Relaxed structures from a DFT study of an N vacancy near the interface of SiO2 on the polar faces of GaN

They can include metastable forms and reference structures, such as a clean host or a free molecule. Learned potentials proposed many of the starting structures, and made any amorphous part.

A periodic cell (Ga79H6N74O73Si33, charge -1), relaxed in r2SCAN:
265
Lattice="11.4786 0 0 -0.4415 11.4701 0 0.483 -0.349 25.1699" pbc="T T T"
N 2.277 8.9 0.423
N 8.433 7.24 0.52
N 5.397 8.093 0.639
N 4.582 11.173 0.593
N 9.349 4.232 0.714
N 6.22 4.94 0.727
N 3.178 5.775 0.662
N 0.087 6.521 0.709
N 0.994 3.51 0.847
N 10.692 9.602 0.837
N 7.708 10.409 0.842
N 1.882 0.51 0.858
N 10.302 1.23 0.915
N 7.171 1.992 0.927
N 4.125 2.779 0.984
Ga 1.852 7.107 1.248
Ga 4.053 9.407 1.202
Ga 7.974 5.475 1.312
Ga 4.955 6.278 1.298
Ga 10.225 7.771 1.274
Ga 7.182 8.598 1.325
Ga 1.011 10.138 1.333
Ga 6.745 0.17 1.395
Ga 3.717 0.945 1.368
Ga 2.756 4.039 1.424
Ga 11.102 4.779 1.368
Ga 0.551 1.749 1.516
Ga 8.963 2.474 1.455
Ga 9.44 10.93 1.508
Ga 5.879 3.281 1.593
N 4.887 6.384 3.185
N 1.851 7.102 3.222
N 4.065 9.396 3.193
N 6.753 0.168 3.35
N 3.688 0.961 3.348
N 11.132 4.753 3.32
N 7.996 5.511 3.3
N 10.213 7.8 3.26
N 7.183 8.571 3.27
N 1.006 10.119 3.289
N 0.583 1.713 3.429
N 8.957 2.461 3.396
N 2.765 4.016 3.356
N 9.414 10.876 3.425
N 5.893 3.305 3.507
Ga 3.178 5.829 3.9
Ga 0.095 6.553 3.905
Ga 5.386 8.12 3.88
Ga 2.338 8.857 3.915
Ga 1.924 0.424 3.976
Ga 10.293 1.196 4.04
Ga 7.195 1.953 4.04
Ga 4.121 2.754 4.043
Ga 1.004 3.512 4.003
Ga 9.352 4.267 3.983
Ga 8.466 7.259 3.976
Ga 10.728 9.56 3.959
Ga 7.631 10.343 3.98
Ga 4.545 11.133 3.965
Ga 6.172 5.193 4.121
N 3.204 5.8 5.843
N 5.425 8.127 5.849
N 1.952 0.408 5.93
N 1.063 3.466 5.936
N 9.461 4.193 5.917
N 0.132 6.531 5.873
N 8.454 7.145 5.939
N 2.358 8.851 5.874
N 10.751 9.529 5.91
N 7.672 10.284 5.932
N 4.571 11.115 5.925
N 10.347 1.137 5.985
N 7.262 1.845 5.959
N 4.233 2.777 5.99
Ga 5.084 6.23 6.274
Ga 3.73 0.96 6.548
Ga 2.834 4.022 6.529
Ga 11.195 4.734 6.524
Ga 1.915 7.061 6.487
Ga 10.233 7.74 6.538
Ga 6.795 0.097 6.574
Ga 0.64 1.681 6.574
Ga 9.005 2.418 6.557
Ga 6.148 3.328 6.644
Ga 7.201 8.499 6.558
Ga 4.119 9.334 6.558
Ga 1.031 10.092 6.558
Ga 9.438 10.804 6.559
Ga 7.955 5.239 6.66
N 5.075 6.229 8.391
N 1.965 7.042 8.416
N 6.813 0.112 8.535
N 3.693 0.895 8.501
N 0.652 1.668 8.549
N 8.981 2.423 8.501
N 2.786 4.009 8.47
N 11.182 4.713 8.474
N 10.295 7.785 8.492
N 7.242 8.536 8.53
N 4.162 9.302 8.535
N 1.049 10.084 8.537
N 9.469 10.803 8.515
N 5.899 3.182 8.593
N 8.098 5.482 8.643
Ga 0.199 6.517 8.997
Ga 10.316 1.148 9.06
Ga 4.101 2.718 9.058
Ga 1.047 3.491 9.132
Ga 3.303 5.779 9.094
Ga 5.499 7.979 9.137
Ga 2.371 8.788 9.124
Ga 4.592 11.118 9.114
Ga 1.968 0.376 9.189
Ga 7.223 1.91 9.171
Ga 9.43 4.19 9.167
Ga 6.309 4.967 9.24
Ga 8.551 7.263 9.205
Ga 10.781 9.528 9.199
Ga 7.708 10.31 9.181
N 4.031 2.746 10.948
N 0.265 6.516 10.868
N 10.323 1.156 10.971
N 3.299 5.78 11.033
N 7.188 1.922 11.123
N 9.42 4.162 11.115
N 2.413 8.799 11.075
N 7.778 10.345 11.129
N 4.578 11.139 11.091
N 0.99 3.482 11.153
N 8.556 7.256 11.2
N 5.53 8.027 11.193
N 10.835 9.466 11.214
N 1.988 0.391 11.283
N 6.256 4.946 11.27
Ga 4.179 9.325 11.44
Ga 0.574 1.651 11.504
Ga 11.159 4.842 11.612
Ga 6.838 0.127 11.728
Ga 3.807 1.033 11.741
Ga 8.981 2.377 11.738
Ga 5.772 3.103 11.708
Ga 1.956 6.99 11.747
Ga 10.394 7.595 11.662
Ga 9.57 10.853 11.74
Ga 2.802 4.029 11.754
Ga 8.065 5.428 11.767
Ga 4.957 6.265 11.949
Ga 7.303 8.598 11.895
Ga 1.116 10.015 11.901
O 10.695 6 13.087
O 4.9 1.999 13.203
O 10.748 -0.033 13.347
H 2.797 4.008 13.281
H 1.781 6.883 13.258
O 6.127 11.195 13.444
O 8.901 1.867 13.474
O 8.217 5.28 13.562
O 1.432 9.678 13.645
O 7.412 8.899 13.704
O 4.781 6.382 13.78
Si 9.642 5.529 14.247
Si 9.729 0.776 14.334
Si 6.983 10.279 14.453
Si 4.959 2.375 14.803
O 6.059 3.588 14.874
Si 2.325 9.454 14.948
O 10.137 4.175 14.959
O 3.142 8.057 14.971
O 3.435 10.65 14.985
O 8.294 11.119 14.97
Si 3.917 6.644 15.12
O 3.508 2.871 15.319
O 2.807 5.444 15.314
O 9.646 6.765 15.299
O 10.571 1.588 15.47
O 5.42 1.143 15.737
O 0.976 3.428 15.67
O 5.951 10.104 15.71
Si 10.884 3.115 15.919
Si 2.482 3.975 15.914
O 7.37 5.787 16.034
Si 4.654 11.036 15.986
Si 6.776 4.261 16.165
O 1.441 9.525 16.289
Si 8.517 6.894 16.435
O 4.781 6.726 16.536
O 8.151 8.467 16.639
O 7.898 3.239 16.707
O 10.421 9.885 16.88
O 5.62 4.385 17.304
O 10.348 3.276 17.464
O 2.611 4.069 17.502
Si 0.424 9.599 17.51
Si 8.937 9.619 17.486
O 4.162 10.802 17.509
O 7.984 10.909 17.706
Si 5.262 5.878 17.854
O 9.107 6.439 17.872
Si 8.819 3.146 18.046
O 0.458 8.193 18.336
O 0.869 10.818 18.504
O 6.592 6.37 18.694
O 8.556 1.767 18.833
Si 2.708 4.845 18.898
O 4.048 5.766 18.913
Si 4.808 -0.164 19.033
Si 7.938 0.285 19.012
O 9.284 9.15 19.007
O 8.368 4.317 19.086
O 1.429 5.807 19.137
Si 8.133 5.926 19.065
O 6.347 0.3 19.17
O 3.916 1.171 19.274
Si 0.963 7.291 19.588
Si 1.128 -0.154 20.046
O 2.803 3.65 19.963
O 3.959 10.067 20.021
O 2.259 8.012 20.232
O 1.59 1.375 20.319
Si 3.059 2.099 20.302
Si 9.367 10.072 20.346
O 8.07 11.032 20.354
O 10.615 11.094 20.423
O 8.596 6.579 20.462
O 11.223 7.099 20.661
Si 2.812 9.362 20.939
O 1.577 10.403 21.031
Si 9.758 7.34 21.303
O 9.468 8.928 21.466
O 3.92 2.212 21.661
O 5.314 0.075 22.338
O 3.199 8.947 22.463
Si 4.804 1.517 22.808
O 9.65 6.763 22.836
O 5.726 9.008 23.338
O 4.898 4.509 23.47
O 11.046 4.61 23.549
O 2.302 5.122 23.484
O 1.069 7.704 23.519
O 6.027 2.278 23.56
O 9.758 2.26 23.634
O 8.343 4.441 23.621
O 6.964 6.607 23.631
O 1.105 1.236 23.739
O 7.781 -0.212 23.793
O 4.275 6.953 23.769
Si 2.249 8.747 23.785
O 8.324 8.67 23.834
Ga 5.593 10.739 23.775
O 9.904 10.691 23.814
Ga 0.731 5.939 23.922
O 1.63 10.258 23.863
O 3.678 1.099 23.962
Ga 6.58 4.044 23.968
Si 3.75 5.429 24.043
Si 8.516 7.081 23.951
Si 5.728 7.618 24.046
Ga 10.841 0.93 24.118
Si 9.765 3.802 24.06
Si 8.439 10.208 24.244
Si 2.299 0.33 24.272
H 1.476 3.097 24.994
H 11.121 9.364 24.989
H 7.609 1.632 25.071
H 4.728 2.447 25.142

A periodic cell (Ga79H6N74O73Si33, net moment 1 μB), relaxed in r2SCAN:
265
Lattice="11.4786 0 0 -0.4415 11.4701 0 0.483 -0.349 25.1699" pbc="T T T"
N 2.296 8.842 0.438
N 8.45 7.187 0.52
N 4.585 11.105 0.597
N 9.366 4.184 0.713
N 6.239 4.868 0.74
N 3.222 5.731 0.732
N 0.114 6.477 0.728
N 5.405 7.995 0.698
N 1.874 0.456 0.839
N 10.7 9.556 0.827
N 7.716 10.346 0.84
N 10.306 1.184 0.907
N 7.199 1.909 0.874
N 4.079 2.715 0.948
N 0.993 3.47 0.857
Ga 4.066 9.339 1.219
Ga 3.704 0.872 1.341
Ga 7.991 5.421 1.289
Ga 1.877 7.058 1.278
Ga 10.245 7.729 1.262
Ga 7.194 8.541 1.327
Ga 1.02 10.083 1.317
Ga 6.75 0.102 1.377
Ga 8.969 2.428 1.439
Ga 2.746 3.997 1.446
Ga 11.106 4.739 1.378
Ga 5 6.184 1.393
Ga 0.556 1.7 1.501
Ga 5.862 3.157 1.476
Ga 9.447 10.885 1.494
N 10.241 7.766 3.249
N 4.087 9.301 3.218
N 6.744 0.099 3.334
N 3.66 0.868 3.319
N 11.121 4.724 3.336
N 8.012 5.479 3.294
N 5.005 6.224 3.347
N 1.901 7.035 3.264
N 7.187 8.531 3.276
N 1.012 10.06 3.279
N 0.575 1.678 3.421
N 8.942 2.439 3.39
N 5.839 3.12 3.38
N 2.752 3.978 3.377
N 9.412 10.845 3.418
Ga 0.117 6.521 3.914
Ga 8.493 7.254 3.944
Ga 5.417 8.039 3.925
Ga 2.344 8.811 3.934
Ga 10.733 9.536 3.949
Ga 1.897 0.368 3.965
Ga 10.28 1.172 4.026
Ga 7.184 1.875 3.989
Ga 4.056 2.656 3.982
Ga 0.982 3.478 4.004
Ga 9.345 4.244 3.987
Ga 6.279 4.89 4.037
Ga 3.228 5.764 3.973
Ga 7.632 10.308 3.971
Ga 4.535 11.068 3.954
N 1.887 0.388 5.919
N 7.171 1.915 5.925
N 4.05 2.691 5.931
N 0.976 3.489 5.935
N 9.285 4.3 5.94
N 3.32 5.769 5.921
N 0.149 6.528 5.886
N 8.52 7.315 5.899
N 5.438 8.084 5.888
N 2.352 8.832 5.896
N 10.749 9.571 5.902
N 7.638 10.345 5.925
N 4.54 11.096 5.918
N 10.279 1.189 5.971
Ga 5.854 3.261 6.438
Ga 8.922 2.479 6.536
Ga 11.107 4.755 6.537
Ga 1.947 7.035 6.513
Ga 10.286 7.802 6.542
Ga 9.416 10.838 6.545
Ga 6.747 0.137 6.566
Ga 3.646 0.894 6.553
Ga 0.592 1.688 6.566
Ga 2.75 4.013 6.553
Ga 7.922 5.598 6.629
Ga 5.133 6.287 6.609
Ga 7.197 8.574 6.574
Ga 4.11 9.319 6.574
Ga 1.016 10.086 6.578
N 5.851 3.273 8.426
N 1.933 7.055 8.438
N 6.762 0.155 8.521
N 3.647 0.915 8.503
N 0.608 1.679 8.522
N 8.922 2.467 8.463
N 2.716 4.024 8.493
N 11.138 4.727 8.479
N 10.267 7.811 8.495
N 7.201 8.576 8.542
N 4.13 9.326 8.549
N 9.438 10.824 8.496
N 8.035 5.526 8.597
N 4.989 6.29 8.573
N 1.022 10.102 8.556
Ga 10.268 1.187 9.014
Ga 4.062 2.749 9.034
Ga 0.162 6.532 9.004
Ga 7.156 1.975 9.102
Ga 9.374 4.231 9.134
Ga 2.34 8.805 9.149
Ga 4.546 11.143 9.126
Ga 1.911 0.41 9.227
Ga 0.977 3.471 9.182
Ga 3.214 5.782 9.183
Ga 8.517 7.307 9.213
Ga 5.466 8.048 9.222
Ga 10.751 9.557 9.21
Ga 7.676 10.361 9.17
Ga 6.265 5 9.256
N 10.235 1.198 10.891
N 4.002 2.774 10.924
N 0.228 6.535 10.87
N 7.122 1.974 11.059
N 9.361 4.217 11.075
N 3.228 5.777 11.108
N 2.377 8.811 11.099
N 7.743 10.383 11.118
N 4.537 11.164 11.108
N 0.905 3.443 11.207
N 8.514 7.287 11.189
N 5.488 8.067 11.242
N 1.932 0.421 11.285
N 6.218 4.965 11.264
N 10.795 9.502 11.251
Ga 4.131 9.356 11.494
Ga 11.11 4.855 11.607
Ga 6.802 0.178 11.695
Ga 3.751 1.066 11.727
Ga 0.436 1.588 11.704
Ga 8.92 2.427 11.659
Ga 5.723 3.132 11.728
Ga 10.356 7.609 11.678
Ga 9.541 10.922 11.68
Ga 2.727 4.006 11.785
Ga 8.022 5.463 11.771
Ga 1.896 7.01 11.793
Ga 7.276 8.635 11.896
Ga 1.099 10.049 11.922
Ga 4.915 6.279 11.964
O 10.636 6.054 13.061
O 10.963 0.344 13.186
O 4.88 2.058 13.2
H 2.748 3.925 13.309
H 1.679 6.946 13.301
O 6.652 -0.141 13.439
O 8.931 2 13.424
O 8.181 5.326 13.563
O 7.409 8.956 13.688
O 1.464 9.782 13.67
O 4.807 6.38 13.79
Si 9.605 5.594 14.245
Si 9.823 0.944 14.251
Si 7.077 10.377 14.402
Si 4.959 2.437 14.806
O 8.503 11.137 14.751
O 6.061 3.647 14.865
O 3.171 8.092 14.902
Si 2.389 9.507 14.946
O 10.132 4.26 14.965
O 3.549 10.657 14.956
Si 3.936 6.683 15.119
O 3.509 2.925 15.329
O 2.819 5.499 15.32
O 9.629 6.842 15.278
O 10.58 1.695 15.465
O 5.431 1.213 15.74
O 0.978 3.519 15.675
O 6.106 10.257 15.709
Si 10.891 3.219 15.934
Si 2.491 4.035 15.927
O 7.375 5.848 16.032
Si 4.74 11.092 15.975
Si 6.779 4.321 16.158
O 1.544 9.573 16.311
Si 8.523 6.952 16.44
O 4.789 6.796 16.535
O 7.902 3.297 16.699
O 8.187 8.529 16.661
O 10.505 9.874 16.857
O 5.621 4.449 17.293
O 10.35 3.362 17.473
O 2.62 4.117 17.514
Si 0.497 9.589 17.513
Si 9.026 9.655 17.491
O 4.236 10.807 17.485
O 8.115 10.979 17.68
Si 5.27 5.941 17.85
O 9.12 6.476 17.868
Si 8.818 3.208 18.044
O 0.522 8.157 18.296
O 0.913 10.783 18.546
O 6.602 6.437 18.682
O 8.573 1.824 18.825
Si 2.749 4.867 18.92
O 4.062 5.825 18.912
Si 4.88 -0.183 19.019
Si 8.013 0.32 18.992
O 9.381 9.2 19.013
O 6.422 0.272 19.145
O 8.35 4.367 19.087
Si 8.135 5.976 19.059
O 1.459 5.799 19.214
O 3.988 1.151 19.274
Si 0.987 7.299 19.595
O 2.916 3.655 19.957
O 4.033 10.038 20
Si 1.2 -0.14 20.072
O 2.259 8.055 20.243
O 1.642 1.405 20.279
Si 3.127 2.094 20.283
O 8.156 11.086 20.339
Si 9.434 10.103 20.367
O 8.594 6.623 20.457
O 10.704 11.091 20.504
O 11.226 7.138 20.648
Si 2.877 9.377 20.943
O 1.702 10.481 21.069
Si 9.765 7.361 21.301
O 9.468 8.947 21.483
O 3.963 2.178 21.662
O 5.352 0.017 22.324
O 3.252 8.921 22.467
Si 4.834 1.456 22.796
O 9.66 6.738 22.82
O 5.733 8.937 23.416
O 4.914 4.451 23.512
O 1.129 7.626 23.501
O 6.049 2.22 23.562
O 9.771 2.218 23.63
O 8.363 4.408 23.631
O 11.061 4.577 23.553
O 2.324 5.017 23.582
O 1.113 1.173 23.72
O 6.97 6.541 23.657
O 7.788 -0.273 23.79
O 4.271 6.892 23.806
O 8.323 8.61 23.838
Si 2.292 8.685 23.776
O 9.911 10.636 23.823
Ga 5.598 10.679 23.774
O 3.694 1.01 23.934
Ga 0.762 5.884 23.938
Si 8.527 7.022 23.944
O 1.634 10.18 23.87
Ga 6.602 3.99 23.956
Ga 10.85 0.879 24.103
Si 9.787 3.758 24.056
Si 3.775 5.365 24.103
Si 5.733 7.536 24.096
Si 2.303 0.261 24.247
Si 8.445 10.148 24.239
H 7.674 1.516 25.018
H 1.487 3.077 25.003
H 11.128 9.326 24.98
H 4.608 2.394 25.102

A periodic cell (Ga79H6N74O73Si33, charge +2, net moment 1 μB), relaxed in r2SCAN:
265
Lattice="11.4786 0 0 -0.4415 11.4701 0 0.483 -0.349 25.1699" pbc="T T T"
N 2.297 8.857 0.429
N 8.457 7.215 0.496
N 4.589 11.12 0.595
N 9.387 4.181 0.698
N 3.208 5.745 0.711
N 0.109 6.488 0.705
N 5.406 8.024 0.673
N 1.882 0.468 0.841
N 1.006 3.475 0.842
N 6.241 4.891 0.774
N 10.704 9.569 0.819
N 7.72 10.358 0.842
N 10.311 1.192 0.896
N 7.198 1.924 0.892
N 4.095 2.727 0.963
Ga 8.029 5.444 1.193
Ga 1.866 7.079 1.244
Ga 10.251 7.745 1.234
Ga 4.062 9.358 1.194
Ga 3.708 0.88 1.327
Ga 11.125 4.748 1.344
Ga 4.974 6.23 1.321
Ga 7.195 8.556 1.302
Ga 1.023 10.097 1.298
Ga 6.753 0.108 1.364
Ga 8.98 2.43 1.42
Ga 2.752 4.007 1.422
Ga 0.559 1.708 1.484
Ga 5.869 3.164 1.477
Ga 9.453 10.895 1.479
N 8.077 5.508 3.245
N 1.891 7.052 3.244
N 10.245 7.781 3.238
N 4.085 9.322 3.214
N 6.745 0.125 3.338
N 3.673 0.896 3.325
N 11.142 4.728 3.315
N 4.968 6.274 3.309
N 7.182 8.539 3.271
N 1.016 10.075 3.272
N 0.577 1.682 3.412
N 8.946 2.441 3.384
N 5.859 3.188 3.443
N 2.76 3.984 3.365
N 9.412 10.849 3.41
Ga 6.314 5.002 3.682
Ga 9.381 4.234 3.943
Ga 3.193 5.774 3.931
Ga 0.112 6.528 3.888
Ga 8.506 7.282 3.918
Ga 5.41 8.073 3.904
Ga 2.339 8.823 3.918
Ga 10.739 9.548 3.933
Ga 4.536 11.084 3.944
Ga 1.902 0.378 3.951
Ga 10.288 1.169 4.014
Ga 7.198 1.89 3.99
Ga 4.058 2.678 3.982
Ga 0.99 3.474 3.985
Ga 7.634 10.321 3.955
N 1.884 0.379 5.912
N 7.174 1.912 5.935
N 4.064 2.696 5.942
N 0.991 3.459 5.922
N 9.349 4.239 5.904
N 3.231 5.752 5.889
N 0.117 6.517 5.87
N 8.487 7.274 5.892
N 5.427 8.044 5.889
N 2.345 8.827 5.888
N 10.74 9.557 5.893
N 7.632 10.317 5.919
N 4.542 11.09 5.917
N 10.278 1.164 5.965
Ga 11.161 4.728 6.538
Ga 1.881 7.051 6.509
Ga 10.283 7.804 6.544
Ga 6.752 0.098 6.579
Ga 3.628 0.865 6.566
Ga 0.586 1.667 6.573
Ga 8.942 2.44 6.551
Ga 5.808 3.039 6.619
Ga 2.732 3.988 6.574
Ga 4.86 6.387 6.643
Ga 7.185 8.555 6.588
Ga 4.091 9.329 6.582
Ga 1.006 10.08 6.583
Ga 9.412 10.819 6.551
Ga 8.193 5.551 6.655
N 1.926 7.039 8.431
N 6.757 0.134 8.527
N 3.639 0.896 8.508
N 0.604 1.662 8.524
N 8.916 2.446 8.468
N 5.838 3.227 8.505
N 2.707 4.004 8.503
N 11.132 4.709 8.473
N 4.984 6.267 8.545
N 10.255 7.792 8.488
N 7.191 8.553 8.54
N 4.124 9.309 8.545
N 9.431 10.803 8.496
N 8.022 5.502 8.559
N 1.013 10.086 8.557
Ga 10.27 1.161 9.032
Ga 0.152 6.516 9.015
Ga 4.021 2.717 9.093
Ga 7.176 1.93 9.162
Ga 0.962 3.447 9.212
Ga 9.379 4.198 9.156
Ga 3.187 5.76 9.206
Ga 8.511 7.299 9.227
Ga 5.46 8.045 9.242
Ga 2.331 8.791 9.163
Ga 10.744 9.539 9.229
Ga 7.676 10.341 9.188
Ga 4.538 11.126 9.152
Ga 1.9 0.39 9.254
Ga 6.256 4.978 9.267
N 10.228 1.181 10.901
N 0.223 6.518 10.871
N 3.986 2.757 10.962
N 7.12 1.955 11.092
N 9.352 4.204 11.076
N 3.224 5.763 11.112
N 2.372 8.794 11.102
N 7.738 10.363 11.124
N 4.531 11.148 11.123
N 0.893 3.425 11.223
N 8.505 7.266 11.181
N 5.479 8.051 11.238
N 1.928 0.407 11.294
N 6.213 4.951 11.25
N 10.786 9.482 11.259
Ga 4.12 9.342 11.528
Ga 11.104 4.844 11.628
Ga 6.799 0.155 11.726
Ga 0.424 1.562 11.743
Ga 8.921 2.411 11.688
Ga 10.349 7.587 11.702
Ga 9.535 10.906 11.703
Ga 3.749 1.047 11.779
Ga 5.715 3.114 11.76
Ga 2.712 3.995 11.815
Ga 8.014 5.448 11.787
Ga 1.888 6.998 11.807
Ga 7.269 8.616 11.911
Ga 1.092 10.034 11.938
Ga 4.91 6.264 11.98
O 10.613 6.057 13.053
O 10.975 0.345 13.189
O 4.885 2.037 13.213
H 2.74 3.937 13.336
H 1.666 6.917 13.311
O 8.928 1.977 13.439
O 6.644 -0.185 13.455
O 8.177 5.303 13.566
O 7.41 8.923 13.696
O 1.48 9.777 13.671
O 4.815 6.364 13.791
Si 9.828 0.929 14.272
Si 9.598 5.58 14.258
Si 7.082 10.344 14.424
O 8.517 11.104 14.734
Si 4.968 2.428 14.828
O 6.067 3.64 14.861
O 10.152 4.239 14.934
O 3.18 8.081 14.875
Si 2.404 9.499 14.953
O 3.566 10.646 14.954
Si 3.942 6.674 15.125
O 3.514 2.915 15.33
O 2.827 5.487 15.315
O 9.633 6.83 15.279
O 10.586 1.683 15.475
O 5.45 1.201 15.744
O 0.988 3.507 15.671
O 6.114 10.239 15.729
Si 10.902 3.213 15.937
Si 2.498 4.026 15.936
O 7.382 5.848 16.025
Si 4.748 11.082 15.988
Si 6.784 4.322 16.159
O 1.558 9.564 16.312
Si 8.527 6.954 16.444
O 4.795 6.798 16.532
O 8.201 8.534 16.649
O 7.91 3.3 16.695
O 10.517 9.879 16.851
O 5.621 4.451 17.285
O 10.355 3.374 17.466
O 2.626 4.112 17.519
Si 0.506 9.595 17.513
Si 9.038 9.658 17.488
O 4.229 10.812 17.491
O 8.127 10.982 17.674
Si 5.275 5.942 17.851
O 9.125 6.48 17.87
Si 8.824 3.211 18.044
O 0.53 8.167 18.299
O 0.922 10.794 18.541
O 6.607 6.437 18.679
O 8.586 1.826 18.821
Si 2.752 4.872 18.921
O 4.065 5.83 18.91
Si 4.887 -0.171 19.023
Si 8.021 0.324 18.985
O 9.392 9.201 19.01
O 6.43 0.28 19.135
O 8.355 4.368 19.088
Si 8.138 5.976 19.058
O 1.462 5.804 19.208
O 4.001 1.163 19.292
Si 0.998 7.304 19.59
O 2.918 3.668 19.966
O 4.041 10.051 20.006
Si 1.203 -0.131 20.066
O 2.271 8.054 20.248
O 1.646 1.412 20.286
Si 3.126 2.108 20.286
O 8.157 11.087 20.335
Si 9.439 10.111 20.359
O 8.599 6.625 20.459
O 10.707 11.101 20.502
O 11.24 7.144 20.652
Si 2.879 9.387 20.93
O 1.7 10.485 21.067
Si 9.775 7.374 21.281
O 9.473 8.956 21.481
O 3.948 2.203 21.681
O 5.362 0.048 22.308
O 3.252 8.945 22.467
Si 4.831 1.476 22.793
O 9.673 6.754 22.815
O 5.735 8.96 23.391
O 4.917 4.461 23.521
O 11.066 4.575 23.535
O 1.117 7.648 23.503
O 6.047 2.229 23.586
O 9.759 2.214 23.622
O 2.318 5.035 23.558
O 6.973 6.553 23.646
O 1.124 1.204 23.733
O 8.364 4.422 23.668
Ga 5.604 10.701 23.745
O 7.788 -0.239 23.816
O 4.276 6.906 23.79
O 8.305 8.634 23.831
Si 2.282 8.708 23.754
O 9.918 10.641 23.828
Ga 6.603 3.993 23.935
Ga 0.752 5.901 23.893
Si 8.53 7.051 23.913
O 1.618 10.197 23.877
O 3.711 1.012 23.951
Si 9.797 3.754 24.033
Ga 10.859 0.885 24.075
Si 3.767 5.383 24.072
Si 5.736 7.558 24.059
Si 2.31 0.277 24.242
Si 8.446 10.168 24.232
H 7.655 1.537 25.033
H 1.499 3.072 24.987
H 11.133 9.342 24.971
H 4.652 2.4 25.115
